Relaxed crystal structures

Y2Zr5O13 (P1), relaxed in PBE:
{"group": "P1", "cell": {"a": 6.285, "b": 6.455, "c": 6.355, "alpha": 100.9, "beta": 99.86, "gamma": 99.1}, "sites": [["Zr", "1a", 0.982, 0.982, 0.982], ["Zr", "1a", 0.1526, 0.2833, 0.6132], ["Zr", "1a", 0.6203, 0.139, 0.2898], ["Zr", "1a", 0.2893, 0.614, 0.148], ["Zr", "1a", 0.8604, 0.6705, 0.4435], ["Y", "1a", 0.4288, 0.856, 0.6997], ["Y", "1a", 0.7037, 0.4261, 0.8738], ["O", "1a", 0.9536, 0.1052, 0.3031], ["O", "1a", 0.3081, 0.9322, 0.0773], ["O", "1a", 0.0806, 0.3059, 0.9412], ["O", "1a", 0.5735, 0.4369, 0.2153], ["O", "1a", 0.1923, 0.5625, 0.441], ["O", "1a", 0.4413, 0.1893, 0.5624], ["O", "1a", 0.757, 0.739, 0.7478], ["O", "1a", 0.3815, 0.5554, 0.8445], ["O", "1a", 0.8425, 0.3861, 0.5626], ["O", "1a", 0.5826, 0.8316, 0.3759], ["O", "1a", 0.087, 0.95, 0.6571], ["O", "1a", 0.6743, 0.097, 0.9607], ["O", "1a", 0.9557, 0.6866, 0.1305]]}

Y2Hf4O11 (C2), relaxed in PBE:
{"group": "C2", "cell": {"a": 11.686, "b": 5.218, "c": 7.219, "beta": 107.4}, "sites": [["Hf", "4c", 0.0015, 0.265, 0.2601], ["Hf", "4c", 0.1824, 0.7097, 0.0857], ["Y", "4c", 0.3424, 0.257, 0.4233], ["O", "2a", 0, 0.4904, 0], ["O", "4c", 0.118, -0.022, 0.2428], ["O", "4c", 0.176, 0.4881, 0.336], ["O", "4c", 0.8508, 0.9914, 0.142], ["O", "4c", 0.8312, 0.4726, 0.1681], ["O", "2b", 0, 0.0257, 0.5], ["O", "2b", 0, 0.4929, 0.5]]}

Y2Hf4O11 (P-1), relaxed in PBE:
{"group": "P-1", "cell": {"a": 6.277, "b": 6.34, "c": 6.489, "alpha": 63.88, "beta": 82.68, "gamma": 68.67}, "sites": [["Y", "2i", 0.2491, 0.5548, 0.8436], ["Hf", "2i", 0.2481, 0.887, 0.2287], ["Hf", "2i", 0.2694, 0.2772, 0.4569], ["O", "1a", 0, 0, 0], ["O", "2i", 0.0909, 0.6587, 0.4814], ["O", "2i", 0.1457, 0.2646, 0.1658], ["O", "2i", 0.3419, 0.8904, 0.5558], ["O", "2i", 0.3626, 0.5519, 0.1733], ["O", "2i", 0.395, 0.208, 0.7717]]}

Y2Hf5O13 (P-1), relaxed in PBE:
{"group": "P-1", "cell": {"a": 6.372, "b": 6.397, "c": 6.33, "alpha": 100.93, "beta": 99.85, "gamma": 99.64}, "sites": [["Hf", "2i", 0.0862, 0.1511, 0.3122], ["Hf", "1d", 0.5, 0, 0], ["Hf", "2i", 0.2103, 0.4639, 0.8495], ["Y", "2i", 0.3623, 0.7163, 0.42], ["O", "1a", 0, 0, 0], ["O", "2i", 0.2335, 0.7745, 0.7635], ["O", "2i", 0.9928, 0.1811, 0.6364], ["O", "2i", 0.4715, 0.296, 0.9231], ["O", "2i", 0.1249, 0.4464, 0.1573], ["O", "2i", 0.3818, 0.044, 0.2962], ["O", "2i", 0.3169, 0.409, 0.5512]]}

Y2Hf4O11 (P1), relaxed in PBE:
{"group": "P1", "cell": {"a": 6.394, "b": 6.456, "c": 6.344, "alpha": 58.04, "beta": 79.48, "gamma": 71.36}, "sites": [["Hf", "1a", 0.264, 0.543, 0.839], ["Hf", "1a", 0.762, 0.4266, 0.1686], ["Hf", "1a", 0.2939, 0.8925, 0.1706], ["Hf", "1a", 0.7773, 0.0735, 0.7996], ["Y", "1a", 0.2724, 0.2289, 0.4995], ["Y", "1a", 0.7734, 0.6997, 0.5362], ["O", "1a", 0.1039, -0.0203, 0.8975], ["O", "1a", 0.1411, 0.645, 0.469], ["O", "1a", 0.8944, 0.3605, 0.4842], ["O", "1a", 0.1324, 0.2299, 0.1676], ["O", "1a", 0.9216, 0.6931, 0.8518], ["O", "1a", 0.3989, 0.8207, 0.5615], ["O", "1a", 0.6772, 0.1035, 0.4743], ["O", "1a", 0.4039, 0.5369, 0.1279], ["O", "1a", 0.7298, 0.3464, 0.9037], ["O", "1a", 0.4187, 0.2243, 0.8084], ["O", "1a", 0.6427, 0.7935, 0.1569]]}
